Relaxed structures from a DFT study of an adlayer of SiCl on Ru(0001)

They can include metastable forms and reference structures, such as a clean host or a free molecule. Learned potentials proposed many of the starting structures, and made any amorphous part.

A slab (Cl11Ru64Si11), relaxed in rev-vdW-DF2 with the first 32 atoms held:
86
Lattice="10.8425 0 0 -5.4212 9.3898 0 0 0 25" pbc="T T F"
Ru 0 1.565 6
Ru 2.711 1.565 6
Ru 5.421 1.565 6
Ru 8.132 1.565 6
Ru -1.355 3.912 6
Ru 1.355 3.912 6
Ru 4.066 3.912 6
Ru 6.777 3.912 6
Ru -2.711 6.26 6
Ru 0 6.26 6
Ru 2.711 6.26 6
Ru 5.421 6.26 6
Ru -4.066 8.607 6
Ru -1.355 8.607 6
Ru 1.355 8.607 6
Ru 4.066 8.607 6
Ru 1.355 0.783 8.138
Ru 4.066 0.783 8.138
Ru 6.777 0.783 8.138
Ru 9.487 0.783 8.138
Ru 0 3.13 8.138
Ru 2.711 3.13 8.138
Ru 5.421 3.13 8.138
Ru 8.132 3.13 8.138
Ru -1.355 5.477 8.138
Ru 1.355 5.477 8.138
Ru 4.066 5.477 8.138
Ru 6.777 5.477 8.138
Ru -2.711 7.825 8.138
Ru 0 7.825 8.138
Ru 2.711 7.825 8.138
Ru 5.421 7.825 8.138
Ru 0.017 1.548 10.238
Ru 5.413 1.538 10.232
Ru 8.141 1.573 10.212
Ru 6.789 3.91 10.245
Ru -2.713 6.284 10.248
Ru 1.355 8.58 10.203
Ru 4.082 8.586 10.201
Ru 2.713 1.547 10.291
Ru -1.357 3.917 10.255
Ru 1.369 3.933 10.252
Ru 4.053 3.926 10.252
Ru 2.715 6.229 10.263
Ru 0.005 6.253 10.256
Ru 5.417 6.257 10.255
Ru -4.023 8.635 10.277
Ru -1.389 8.629 10.277
Ru 6.85 0.755 12.253
Ru 9.428 0.762 12.262
Ru 5.462 3.132 12.338
Ru 8.132 3.074 12.318
Ru 0.017 7.842 12.338
Ru 5.416 7.85 12.342
Ru -0.039 3.158 12.361
Ru 2.711 3.187 12.368
Ru 6.768 5.442 12.358
Ru -1.377 5.454 12.367
Ru 2.731 7.855 12.374
Ru 4.129 0.831 12.633
Ru -2.722 7.816 12.645
Ru 1.296 0.864 12.658
Ru 1.301 5.496 12.69
Ru 4.11 5.479 12.674
Si -0.51 1.702 14.13
Si 5.911 1.657 14.111
Si 2.756 1.802 14.248
Si 5.632 4.518 14.203
Si -0.254 4.585 14.218
Si -2.757 6.02 14.181
Si 4.14 7.301 14.195
Si 1.346 7.369 14.189
Si -1.185 8.546 14.237
Si 2.689 4.581 14.297
Si -4.234 8.607 14.253
Cl 6.487 1.372 16.054
Cl 9.726 1.518 16.082
Cl 5.568 4.237 16.225
Cl -2.934 6.001 16.217
Cl 4.331 7.226 16.224
Cl 1.433 7.541 16.215
Cl 2.994 1.887 16.282
Cl -0.372 4.515 16.256
Cl 2.59 4.748 16.329
Cl -1.231 8.516 16.273
Cl -4.191 8.867 16.28

A slab (Cl11Ru64Si11), relaxed in rev-vdW-DF2 with the first 32 atoms held:
86
Lattice="10.8425 0 0 -5.4212 9.3898 0 0 0 25" pbc="T T F"
Ru 0 1.565 6
Ru 2.711 1.565 6
Ru 5.421 1.565 6
Ru 8.132 1.565 6
Ru -1.355 3.912 6
Ru 1.355 3.912 6
Ru 4.066 3.912 6
Ru 6.777 3.912 6
Ru -2.711 6.26 6
Ru 0 6.26 6
Ru 2.711 6.26 6
Ru 5.421 6.26 6
Ru -4.066 8.607 6
Ru -1.355 8.607 6
Ru 1.355 8.607 6
Ru 4.066 8.607 6
Ru 1.355 0.783 8.138
Ru 4.066 0.783 8.138
Ru 6.777 0.783 8.138
Ru 9.487 0.783 8.138
Ru 0 3.13 8.138
Ru 2.711 3.13 8.138
Ru 5.421 3.13 8.138
Ru 8.132 3.13 8.138
Ru -1.355 5.477 8.138
Ru 1.355 5.477 8.138
Ru 4.066 5.477 8.138
Ru 6.777 5.477 8.138
Ru -2.711 7.825 8.138
Ru 0 7.825 8.138
Ru 2.711 7.825 8.138
Ru 5.421 7.825 8.138
Ru 5.418 1.531 10.242
Ru 2.74 1.573 10.247
Ru 8.142 1.561 10.242
Ru 6.787 3.885 10.246
Ru -2.723 6.25 10.232
Ru -0.008 6.261 10.226
Ru 2.73 6.262 10.242
Ru -4.069 8.602 10.242
Ru -1.369 8.629 10.228
Ru 1.359 8.623 10.241
Ru 0.007 1.583 10.263
Ru -1.343 3.91 10.272
Ru 1.355 3.912 10.258
Ru 4.058 3.9 10.255
Ru 5.421 6.268 10.264
Ru 4.08 8.594 10.251
Ru 1.36 0.797 12.344
Ru 5.433 3.106 12.349
Ru -1.371 5.506 12.325
Ru -2.741 7.784 12.342
Ru -0.019 7.818 12.336
Ru 6.82 0.751 12.403
Ru 9.531 0.772 12.372
Ru 8.136 3.135 12.419
Ru 2.714 3.184 12.417
Ru 6.763 5.422 12.391
Ru 1.34 5.54 12.367
Ru 4.061 5.47 12.398
Ru 2.709 7.819 12.375
Ru -0.002 3.15 12.494
Ru 4.058 0.768 12.601
Ru 5.438 7.826 12.636
Si 1.243 7.182 14.145
Si -1.416 8.365 14.144
Si 0.085 0.209 14.192
Si 8.268 1.495 14.158
Si 5.563 1.582 14.178
Si 2.58 1.66 14.179
Si -1.467 4.115 14.172
Si 1.418 4.127 14.184
Si 5.314 4.503 14.16
Si -3.841 6.849 14.19
Si 3.938 6.993 14.221
Cl 1.081 7.567 16.141
Cl 0.351 0.103 16.212
Cl 5.649 1.31 16.201
Cl 8.542 1.397 16.192
Cl 2.703 1.848 16.209
Cl 5.021 4.208 16.164
Cl -1.573 4.441 16.2
Cl 1.569 4.545 16.191
Cl 6.956 6.517 16.201
Cl -1.697 8.357 16.162
Cl 3.929 7.066 16.264

A slab (Cl11Ru64Si11), relaxed in rev-vdW-DF2 with the first 32 atoms held:
86
Lattice="10.8425 0 0 -5.4212 9.3898 0 0 0 25" pbc="T T F"
Ru 0 1.565 6
Ru 2.711 1.565 6
Ru 5.421 1.565 6
Ru 8.132 1.565 6
Ru -1.355 3.912 6
Ru 1.355 3.912 6
Ru 4.066 3.912 6
Ru 6.777 3.912 6
Ru -2.711 6.26 6
Ru 0 6.26 6
Ru 2.711 6.26 6
Ru 5.421 6.26 6
Ru -4.066 8.607 6
Ru -1.355 8.607 6
Ru 1.355 8.607 6
Ru 4.066 8.607 6
Ru 1.355 0.783 8.138
Ru 4.066 0.783 8.138
Ru 6.777 0.783 8.138
Ru 9.487 0.783 8.138
Ru 0 3.13 8.138
Ru 2.711 3.13 8.138
Ru 5.421 3.13 8.138
Ru 8.132 3.13 8.138
Ru -1.355 5.477 8.138
Ru 1.355 5.477 8.138
Ru 4.066 5.477 8.138
Ru 6.777 5.477 8.138
Ru -2.711 7.825 8.138
Ru 0 7.825 8.138
Ru 2.711 7.825 8.138
Ru 5.421 7.825 8.138
Ru 5.426 1.542 10.235
Ru -0.006 1.565 10.23
Ru 2.712 1.558 10.207
Ru 1.353 3.91 10.212
Ru 4.08 3.911 10.205
Ru 2.709 6.254 10.212
Ru 5.446 6.254 10.245
Ru 4.08 8.615 10.232
Ru 8.129 1.582 10.268
Ru -1.38 3.92 10.28
Ru 6.792 3.931 10.277
Ru -2.706 6.248 10.315
Ru -0.023 6.264 10.274
Ru -4.033 8.593 10.258
Ru -1.347 8.591 10.271
Ru 1.358 8.594 10.257
Ru 0.03 3.11 12.272
Ru 5.376 3.103 12.268
Ru 2.712 3.159 12.346
Ru 1.376 5.463 12.349
Ru 2.769 7.8 12.255
Ru 1.337 0.794 12.37
Ru 4.071 0.839 12.373
Ru 6.75 0.796 12.378
Ru 9.489 0.777 12.412
Ru 4.03 5.468 12.361
Ru 5.411 7.877 12.376
Ru -2.713 7.872 12.456
Ru -1.351 5.452 12.639
Ru 0.05 7.84 12.602
Ru 8.094 3.115 12.693
Ru 6.708 5.491 12.654
Si 2.628 1.688 14.118
Si 2.705 4.674 14.138
Si 1.692 8.547 14.122
Si 0.039 0.042 14.164
Si -1.022 3.67 14.197
Si 6.356 3.743 14.206
Si 0.195 6.162 14.247
Si 5.098 6.458 14.172
Si -1.303 8.83 14.226
Si 8.127 1.436 14.288
Si -2.764 6.4 14.287
Cl 2.443 7.997 15.943
Cl -0.515 3.329 16.146
Cl 5.741 3.505 16.138
Cl 0.048 0.084 16.202
Cl 2.544 1.746 16.157
Cl 2.688 4.671 16.171
Cl 5.046 6.512 16.209
Cl -0.684 9.147 16.184
Cl 0.13 6.224 16.288
Cl -2.834 6.25 16.339
Cl 7.957 1.519 16.352

A slab (Cl11Ru64Si11), relaxed in rev-vdW-DF2 with the first 32 atoms held:
86
Lattice="10.8425 0 0 -5.4212 9.3898 0 0 0 25" pbc="T T F"
Ru 0 1.565 6
Ru 2.711 1.565 6
Ru 5.421 1.565 6
Ru 8.132 1.565 6
Ru -1.355 3.912 6
Ru 1.355 3.912 6
Ru 4.066 3.912 6
Ru 6.777 3.912 6
Ru -2.711 6.26 6
Ru 0 6.26 6
Ru 2.711 6.26 6
Ru 5.421 6.26 6
Ru -4.066 8.607 6
Ru -1.355 8.607 6
Ru 1.355 8.607 6
Ru 4.066 8.607 6
Ru 1.355 0.783 8.138
Ru 4.066 0.783 8.138
Ru 6.777 0.783 8.138
Ru 9.487 0.783 8.138
Ru 0 3.13 8.138
Ru 2.711 3.13 8.138
Ru 5.421 3.13 8.138
Ru 8.132 3.13 8.138
Ru -1.355 5.477 8.138
Ru 1.355 5.477 8.138
Ru 4.066 5.477 8.138
Ru 6.777 5.477 8.138
Ru -2.711 7.825 8.138
Ru 0 7.825 8.138
Ru 2.711 7.825 8.138
Ru 5.421 7.825 8.138
Ru 0.003 1.573 10.219
Ru 2.715 1.552 10.203
Ru 5.425 1.572 10.218
Ru 8.136 1.583 10.248
Ru 1.365 3.938 10.248
Ru 4.06 3.936 10.244
Ru -4.064 8.597 10.222
Ru -1.347 8.596 10.223
Ru 1.34 8.611 10.218
Ru 4.092 8.61 10.218
Ru -1.367 3.919 10.287
Ru 6.788 3.917 10.284
Ru -2.707 6.233 10.284
Ru 0 6.228 10.286
Ru 2.717 6.248 10.261
Ru 5.428 6.23 10.286
Ru 2.714 7.886 12.204
Ru 0.037 3.107 12.302
Ru 2.711 3.102 12.349
Ru 5.384 3.107 12.296
Ru -2.709 7.865 12.272
Ru 1.341 0.769 12.362
Ru 4.08 0.769 12.362
Ru 6.744 0.761 12.376
Ru 9.519 0.762 12.373
Ru 0.004 7.844 12.4
Ru 5.425 7.845 12.4
Ru 1.383 5.474 12.627
Ru 8.129 3.078 12.664
Ru -1.355 5.475 12.67
Ru 4.038 5.47 12.652
Ru 6.776 5.474 12.653
Si 2.711 1.466 14.107
Si 0.043 0.032 14.161
Si 5.376 0.029 14.163
Si 8.133 1.229 14.187
Si -1.05 3.682 14.211
Si 6.464 3.685 14.207
Si -2.713 6.673 14.199
Si 2.709 6.843 14.156
Si 2.704 4.287 14.279
Si 0.025 6.41 14.299
Si 5.406 6.412 14.3
Cl 2.711 7.615 16.035
Cl 2.71 1.426 16.146
Cl -2.711 7.318 16.143
Cl 0.078 0.02 16.198
Cl 5.341 0.018 16.2
Cl 8.13 1.215 16.23
Cl -0.624 3.382 16.191
Cl 6.038 3.382 16.186
Cl 2.705 4.398 16.323
Cl 0.075 6.282 16.35
Cl 5.346 6.282 16.352

A slab (Cl13Ru64Si13), relaxed in rev-vdW-DF2 with the first 32 atoms held:
90
Lattice="10.8425 0 0 -5.4212 9.3898 0 0 0 25" pbc="T T F"
Ru 0 1.565 6
Ru 2.711 1.565 6
Ru 5.421 1.565 6
Ru 8.132 1.565 6
Ru -1.355 3.912 6
Ru 1.355 3.912 6
Ru 4.066 3.912 6
Ru 6.777 3.912 6
Ru -2.711 6.26 6
Ru 0 6.26 6
Ru 2.711 6.26 6
Ru 5.421 6.26 6
Ru -4.066 8.607 6
Ru -1.355 8.607 6
Ru 1.355 8.607 6
Ru 4.066 8.607 6
Ru 1.355 0.783 8.138
Ru 4.066 0.783 8.138
Ru 6.777 0.783 8.138
Ru 9.487 0.783 8.138
Ru 0 3.13 8.138
Ru 2.711 3.13 8.138
Ru 5.421 3.13 8.138
Ru 8.132 3.13 8.138
Ru -1.355 5.477 8.138
Ru 1.355 5.477 8.138
Ru 4.066 5.477 8.138
Ru 6.777 5.477 8.138
Ru -2.711 7.825 8.138
Ru 0 7.825 8.138
Ru 2.711 7.825 8.138
Ru 5.421 7.825 8.138
Ru 5.418 1.561 10.233
Ru 8.133 1.551 10.214
Ru -1.348 3.926 10.242
Ru 4.061 3.935 10.246
Ru 6.769 3.921 10.215
Ru 5.429 6.254 10.229
Ru -4.067 8.618 10.231
Ru -1.316 8.612 10.242
Ru 1.341 8.588 10.247
Ru 4.072 8.607 10.214
Ru 0.004 1.537 10.29
Ru 2.688 1.562 10.255
Ru 1.33 3.932 10.257
Ru -2.686 6.235 10.257
Ru 2.713 6.234 10.284
Ru 0.015 6.268 10.309
Ru 9.471 0.746 12.346
Ru 2.698 3.111 12.342
Ru 8.091 3.103 12.327
Ru -2.712 7.821 12.29
Si 5.395 7.862 12.277
Ru 4.036 0.824 12.375
Ru 6.798 0.801 12.356
Ru -0.048 3.051 12.414
Ru 5.416 3.132 12.387
Ru 6.791 5.45 12.367
Ru 2.762 7.816 12.39
Ru 1.334 0.729 12.465
Ru 4.176 5.5 12.469
Ru -1.367 5.463 12.551
Ru 1.378 5.454 12.617
Ru -0.028 7.908 12.613
Si 6.791 2.334 14.144
Si 3.985 2.456 14.144
Si 1.337 3.623 14.169
Si -1.498 3.661 14.172
Si -2.787 6.262 14.244
Si 2.891 6.28 14.215
Si 1.65 8.798 14.169
Si -0.014 6.343 14.287
Si -1.723 8.902 14.257
Si 10.541 0.461 14.41
Si 5.595 6.046 14.443
Ru -4.156 8.181 14.543
Cl -2.136 4.378 16.043
Cl 9.736 1.406 16.073
Cl 3.775 2.714 16.137
Cl 6.702 2.193 16.169
Cl 0.999 3.525 16.177
Cl 2.94 5.955 16.22
Cl 1.957 8.76 16.175
Cl -1.21 9.159 16.228
Cl 5.753 5.088 16.275
Cl -0.082 6.417 16.322
Si -4.313 8.278 17.006
Cl 1.618 0.722 17.91
Cl 4.723 7.935 18.01
Cl -3.025 6.975 18.053

A slab (Cl13Ru64Si13), relaxed in rev-vdW-DF2 with the first 32 atoms held:
90
Lattice="10.8425 0 0 -5.4212 9.3898 0 0 0 25" pbc="T T F"
Ru 0 1.565 6
Ru 2.711 1.565 6
Ru 5.421 1.565 6
Ru 8.132 1.565 6
Ru -1.355 3.912 6
Ru 1.355 3.912 6
Ru 4.066 3.912 6
Ru 6.777 3.912 6
Ru -2.711 6.26 6
Ru 0 6.26 6
Ru 2.711 6.26 6
Ru 5.421 6.26 6
Ru -4.066 8.607 6
Ru -1.355 8.607 6
Ru 1.355 8.607 6
Ru 4.066 8.607 6
Ru 1.355 0.783 8.138
Ru 4.066 0.783 8.138
Ru 6.777 0.783 8.138
Ru 9.487 0.783 8.138
Ru 0 3.13 8.138
Ru 2.711 3.13 8.138
Ru 5.421 3.13 8.138
Ru 8.132 3.13 8.138
Ru -1.355 5.477 8.138
Ru 1.355 5.477 8.138
Ru 4.066 5.477 8.138
Ru 6.777 5.477 8.138
Ru -2.711 7.825 8.138
Ru 0 7.825 8.138
Ru 2.711 7.825 8.138
Ru 5.421 7.825 8.138
Ru 2.701 1.545 10.223
Ru 5.427 1.556 10.236
Ru 8.115 1.582 10.243
Ru 1.338 3.905 10.244
Ru 4.082 3.913 10.211
Ru 6.793 3.914 10.231
Ru 5.418 6.252 10.214
Ru -4.06 8.614 10.235
Ru -1.359 8.59 10.244
Ru 4.064 8.599 10.243
Ru 0.005 1.58 10.259
Ru -1.355 3.922 10.288
Ru 0 6.225 10.251
Ru -2.689 6.274 10.284
Ru 2.73 6.276 10.29
Ru 1.376 8.589 10.263
Ru 9.467 0.798 12.329
Ru 2.759 3.106 12.323
Ru 4.096 5.463 12.334
Ru 0.028 7.817 12.342
Si 5.427 7.774 12.25
Ru 6.774 0.748 12.406
Ru 1.371 0.788 12.386
Ru 4.072 0.782 12.393
Ru 5.411 3.138 12.36
Ru 8.092 3.104 12.424
Ru 1.443 5.47 12.407
Ru 6.759 5.531 12.389
Ru 2.778 7.823 12.519
Ru -2.744 7.895 12.466
Ru 0.006 3.111 12.56
Ru -1.344 5.504 12.606
Si 4.087 2.389 14.139
Si -0.102 9.245 14.149
Si -1.488 3.809 14.246
Si 1.626 3.893 14.16
Si 6.569 3.994 14.151
Si -2.818 6.386 14.217
Si 0.261 6.369 14.168
Si 8.048 0.479 14.342
Si 0.025 1.475 14.251
Si 3.942 6.465 14.429
Ru 4.621 8.646 14.535
Si -3.824 8.902 14.464
Cl 1.349 2.99 16.037
Cl 7.586 1.389 16.128
Cl 3.413 5.368 16.1
Cl -0.182 8.925 16.147
Cl 4.258 2.356 16.159
Cl 6.365 4.335 16.151
Cl 0.514 6.114 16.175
Cl -2.556 6.593 16.221
Cl 2.249 0.096 16.339
Cl -1.454 3.716 16.285
Si 4.535 8.502 17
Cl 2.669 8.06 17.868
Cl -0.448 0.905 18.023
Cl 5.713 7.132 18.058

A slab (Cl13Ru64Si13), relaxed in rev-vdW-DF2 with the first 32 atoms held:
90
Lattice="10.8425 0 0 -5.4212 9.3898 0 0 0 25" pbc="T T F"
Ru 0 1.565 6
Ru 2.711 1.565 6
Ru 5.421 1.565 6
Ru 8.132 1.565 6
Ru -1.355 3.912 6
Ru 1.355 3.912 6
Ru 4.066 3.912 6
Ru 6.777 3.912 6
Ru -2.711 6.26 6
Ru 0 6.26 6
Ru 2.711 6.26 6
Ru 5.421 6.26 6
Ru -4.066 8.607 6
Ru -1.355 8.607 6
Ru 1.355 8.607 6
Ru 4.066 8.607 6
Ru 1.355 0.783 8.138
Ru 4.066 0.783 8.138
Ru 6.777 0.783 8.138
Ru 9.487 0.783 8.138
Ru 0 3.13 8.138
Ru 2.711 3.13 8.138
Ru 5.421 3.13 8.138
Ru 8.132 3.13 8.138
Ru -1.355 5.477 8.138
Ru 1.355 5.477 8.138
Ru 4.066 5.477 8.138
Ru 6.777 5.477 8.138
Ru -2.711 7.825 8.138
Ru 0 7.825 8.138
Ru 2.711 7.825 8.138
Ru 5.421 7.825 8.138
Ru -0.014 1.57 10.231
Ru 2.724 1.569 10.226
Ru 8.101 1.574 10.221
Ru 4.077 3.895 10.225
Ru 6.778 3.895 10.228
Ru -2.695 6.26 10.246
Ru 5.437 6.292 10.246
Ru -4.114 8.589 10.222
Ru -1.327 8.632 10.239
Ru 1.337 8.622 10.248
Ru 4.111 8.568 10.23
Ru 5.423 1.531 10.286
Ru -1.336 3.934 10.257
Ru 1.327 3.93 10.261
Ru 0.008 6.235 10.277
Ru 2.729 6.24 10.256
Ru 9.456 0.75 12.268
Ru 1.317 0.779 12.282
Ru 2.744 3.123 12.328
Ru 8.095 3.12 12.339
Ru 6.787 5.468 12.339
Ru 2.754 7.84 12.324
Ru -2.76 7.884 12.292
Ru 5.441 3.112 12.434
Ru 4.163 5.449 12.357
Ru 0 7.866 12.364
Ru -0.024 3.101 12.54
Ru -1.364 5.517 12.625
Ru 1.439 5.494 12.614
Ru 6.86 0.714 12.773
Ru 3.949 0.758 12.753
Si -2.849 6.515 14.149
Ru 5.308 8.331 14.118
Si -0.132 1.367 14.155
Si 4.026 2.587 14.226
Si -1.553 3.817 14.219
Si 1.506 3.76 14.185
Si 0.091 6.441 14.241
Si 3.067 6.393 14.181
Si -3.241 9.199 14.243
Si 6.855 2.51 14.262
Si 5.534 5.958 14.281
Si 3.018 9.088 14.327
Si -0.086 9.202 14.326
Cl 6.005 4.898 15.997
Cl 1.225 3.329 16.168
Cl -1.626 3.959 16.249
Cl 3.183 5.788 16.162
Cl -2.612 6.834 16.168
Cl 7.02 2.115 16.269
Cl 4.046 2.67 16.265
Cl 0.314 6.304 16.266
Cl -0.393 9.174 16.349
Cl 2.577 8.715 16.354
Si 5.447 8.756 16.433
Cl 2.11 0.313 16.48
Cl 10.198 1.049 17.538
Cl 5.557 7.431 18.032

A slab (Cl13Ru64Si13), relaxed in rev-vdW-DF2 with the first 32 atoms held:
90
Lattice="10.8425 0 0 -5.4212 9.3898 0 0 0 25" pbc="T T F"
Ru 0 1.565 6
Ru 2.711 1.565 6
Ru 5.421 1.565 6
Ru 8.132 1.565 6
Ru -1.355 3.912 6
Ru 1.355 3.912 6
Ru 4.066 3.912 6
Ru 6.777 3.912 6
Ru -2.711 6.26 6
Ru 0 6.26 6
Ru 2.711 6.26 6
Ru 5.421 6.26 6
Ru -4.066 8.607 6
Ru -1.355 8.607 6
Ru 1.355 8.607 6
Ru 4.066 8.607 6
Ru 1.355 0.783 8.138
Ru 4.066 0.783 8.138
Ru 6.777 0.783 8.138
Ru 9.487 0.783 8.138
Ru 0 3.13 8.138
Ru 2.711 3.13 8.138
Ru 5.421 3.13 8.138
Ru 8.132 3.13 8.138
Ru -1.355 5.477 8.138
Ru 1.355 5.477 8.138
Ru 4.066 5.477 8.138
Ru 6.777 5.477 8.138
Ru -2.711 7.825 8.138
Ru 0 7.825 8.138
Ru 2.711 7.825 8.138
Ru 5.421 7.825 8.138
Ru 5.441 1.556 10.212
Ru 4.064 3.874 10.228
Ru 6.819 3.923 10.229
Ru 2.703 6.247 10.213
Ru -2.709 6.273 10.213
Ru 0 6.271 10.237
Ru 5.395 6.281 10.229
Ru -1.338 8.601 10.237
Ru 1.349 8.597 10.236
Ru 0.003 1.563 10.312
Ru 2.691 1.563 10.272
Ru 8.165 1.589 10.263
Ru -1.342 3.896 10.271
Ru 1.367 3.868 10.265
Ru -4.103 8.622 10.265
Ru 4.083 8.621 10.27
Ru 4.127 0.764 12.337
Ru 6.758 0.798 12.347
Ru 5.485 3.126 12.269
Ru 4.03 5.426 12.275
Ru -1.368 5.544 12.341
Ru 1.382 5.486 12.34
Ru 6.747 5.535 12.27
Ru -2.719 7.798 12.342
Ru 2.663 7.782 12.335
Ru 1.367 0.729 12.617
Ru 9.432 0.801 12.61
Ru 2.822 3.087 12.642
Ru 0.043 3.167 12.61
Ru 8.116 3.249 12.642
Ru 5.328 7.753 12.645
Ru 0.004 7.824 12.663
Si 5.48 0.186 14.212
Si 2.933 1.32 14.236
Si 7.873 1.622 14.231
Si 1.537 4.112 14.23
Si -1.247 4.225 14.233
Si 1.49 6.895 14.211
Si -1.548 7.006 14.211
Si -3.982 8.354 14.233
Si 3.743 8.541 14.234
Si 0 1.565 14.287
Si 4.399 3.735 14.254
Si 6.768 4.287 14.257
Si 5.105 6.063 14.257
Cl 5.732 0.125 16.236
Cl 2.887 0.942 16.244
Cl 7.849 2.124 16.223
Cl 4.842 3.045 16.188
Cl 1.984 3.882 16.222
Cl -0.898 4.377 16.241
Cl 7.146 5.017 16.189
Cl 4.287 6.026 16.191
Cl 1.311 6.714 16.236
Cl -1.614 7.249 16.236
Cl -4.404 8.083 16.225
Cl 3.439 8.77 16.242
Cl 0.002 1.566 16.32

A slab (Cl13Ru64Si13), relaxed in rev-vdW-DF2 with the first 32 atoms held:
90
Lattice="10.8425 0 0 -5.4212 9.3898 0 0 0 25" pbc="T T F"
Ru 0 1.565 6
Ru 2.711 1.565 6
Ru 5.421 1.565 6
Ru 8.132 1.565 6
Ru -1.355 3.912 6
Ru 1.355 3.912 6
Ru 4.066 3.912 6
Ru 6.777 3.912 6
Ru -2.711 6.26 6
Ru 0 6.26 6
Ru 2.711 6.26 6
Ru 5.421 6.26 6
Ru -4.066 8.607 6
Ru -1.355 8.607 6
Ru 1.355 8.607 6
Ru 4.066 8.607 6
Ru 1.355 0.783 8.138
Ru 4.066 0.783 8.138
Ru 6.777 0.783 8.138
Ru 9.487 0.783 8.138
Ru 0 3.13 8.138
Ru 2.711 3.13 8.138
Ru 5.421 3.13 8.138
Ru 8.132 3.13 8.138
Ru -1.355 5.477 8.138
Ru 1.355 5.477 8.138
Ru 4.066 5.477 8.138
Ru 6.777 5.477 8.138
Ru -2.711 7.825 8.138
Ru 0 7.825 8.138
Ru 2.711 7.825 8.138
Ru 5.421 7.825 8.138
Ru 0.018 1.543 10.246
Ru 2.714 1.546 10.242
Ru 1.365 3.865 10.185
Ru 4.099 3.917 10.225
Ru -0.027 6.256 10.215
Ru 2.746 6.284 10.183
Ru 5.445 6.286 10.238
Ru 1.31 8.627 10.242
Ru 4.07 8.611 10.242
Ru 5.452 1.586 10.268
Ru 8.099 1.581 10.268
Ru -1.366 3.915 10.271
Ru 6.788 3.879 10.269
Ru -2.679 6.261 10.273
Ru -4.067 8.609 10.285
Ru -1.378 8.57 10.268
Ru 1.407 5.446 12.14
Ru 4.044 0.768 12.341
Ru 9.489 0.774 12.331
Ru 0.064 3.114 12.341
Ru 2.719 3.161 12.334
Ru 6.788 5.509 12.338
Ru 4.047 5.552 12.332
Ru 2.659 7.824 12.311
Ru -0.041 7.775 12.377
Ru 8.163 3.112 12.623
Ru 5.395 3.189 12.61
Ru 1.379 0.83 12.679
Ru 6.723 0.755 12.655
Ru -1.257 5.43 12.682
Ru -2.69 7.797 12.736
Ru 5.353 7.848 12.654
Si 3.87 4.156 14.146
Si 0.636 6.017 14.133
Si 5.173 1.565 14.243
Si 1.471 2.632 14.207
Si 6.814 4.128 14.221
Si 3.741 7.023 14.179
Si 1.258 8.46 14.228
Si 2.914 0.118 14.298
Si 10.68 0.175 14.272
Si 8.262 1.395 14.252
Si -1.121 3.707 14.264
Si 6.575 6.817 14.283
Si -1.631 6.808 14.499
Cl 1.215 5.506 16.019
Cl 4.092 4.613 16.139
Cl 1.918 2.613 16.21
Cl 7.038 4.078 16.246
Cl 3.439 7.516 16.155
Cl 0.595 8.459 16.196
Cl -0.029 0.386 16.298
Cl 8.012 1.214 16.278
Cl 5.054 1.845 16.266
Cl -0.931 3.471 16.287
Cl 6.299 6.909 16.307
Cl -2.497 9.221 16.324
Cl -1.639 6.4 16.525

A slab (Cl13Ru64Si13), relaxed in rev-vdW-DF2 with the first 32 atoms held:
90
Lattice="10.8425 0 0 -5.4212 9.3898 0 0 0 25" pbc="T T F"
Ru 0 1.565 6
Ru 2.711 1.565 6
Ru 5.421 1.565 6
Ru 8.132 1.565 6
Ru -1.355 3.912 6
Ru 1.355 3.912 6
Ru 4.066 3.912 6
Ru 6.777 3.912 6
Ru -2.711 6.26 6
Ru 0 6.26 6
Ru 2.711 6.26 6
Ru 5.421 6.26 6
Ru -4.066 8.607 6
Ru -1.355 8.607 6
Ru 1.355 8.607 6
Ru 4.066 8.607 6
Ru 1.355 0.783 8.138
Ru 4.066 0.783 8.138
Ru 6.777 0.783 8.138
Ru 9.487 0.783 8.138
Ru 0 3.13 8.138
Ru 2.711 3.13 8.138
Ru 5.421 3.13 8.138
Ru 8.132 3.13 8.138
Ru -1.355 5.477 8.138
Ru 1.355 5.477 8.138
Ru 4.066 5.477 8.138
Ru 6.777 5.477 8.138
Ru -2.711 7.825 8.138
Ru 0 7.825 8.138
Ru 2.711 7.825 8.138
Ru 5.421 7.825 8.138
Ru 8.152 1.557 10.238
Ru -1.352 3.923 10.239
Ru 1.36 3.92 10.236
Ru 4.07 3.901 10.237
Ru 6.771 3.899 10.239
Ru -0.004 6.261 10.237
Ru 5.417 6.254 10.237
Ru 1.367 8.601 10.238
Ru 4.077 8.611 10.236
Ru 2.718 1.532 10.27
Ru 5.418 1.53 10.252
Ru 0.036 1.572 10.252
Ru -2.731 6.279 10.251
Ru 2.716 6.257 10.275
Ru -4.036 8.622 10.268
Ru -1.383 8.619 10.27
Ru 5.438 3.106 12.349
Ru 8.133 3.129 12.261
Ru 2.719 3.162 12.343
Ru -1.385 5.473 12.348
Ru 0.022 7.804 12.343
Ru 5.392 7.813 12.342
Ru 6.87 0.764 12.379
Ru 9.503 0.806 12.351
Ru -0.025 3.221 12.383
Ru 4.063 5.45 12.432
Ru 6.712 5.408 12.381
Ru 1.339 5.494 12.426
Ru 2.738 7.832 12.425
Ru 1.344 0.834 12.612
Ru 4.118 0.769 12.612
Ru -2.751 7.787 12.613
Si 5.678 1.552 14.197
Si -0.112 1.79 14.196
Si 2.795 1.775 14.22
Si 2.643 4.6 14.181
Si -2.848 6.045 14.197
Si 4.18 7.034 14.18
Si 1.309 7.148 14.176
Si -1.213 8.43 14.218
Si -4.288 8.572 14.22
Si 8.264 1.031 14.358
Si 6.242 4.067 14.36
Si -0.959 4.294 14.36
Si 8.128 3.132 15.349
Cl 8.817 0.132 16.155
Cl 5.937 1.122 16.206
Cl 3.039 1.718 16.238
Cl 0.123 2.233 16.204
Cl 5.191 4.035 16.16
Cl 2.321 4.55 16.186
Cl -0.458 5.222 16.158
Cl -3.353 6.035 16.205
Cl 4.384 6.78 16.186
Cl 1.423 7.45 16.181
Cl -1.388 8.245 16.236
Cl -4.364 8.817 16.238
Cl 8.133 3.128 17.444
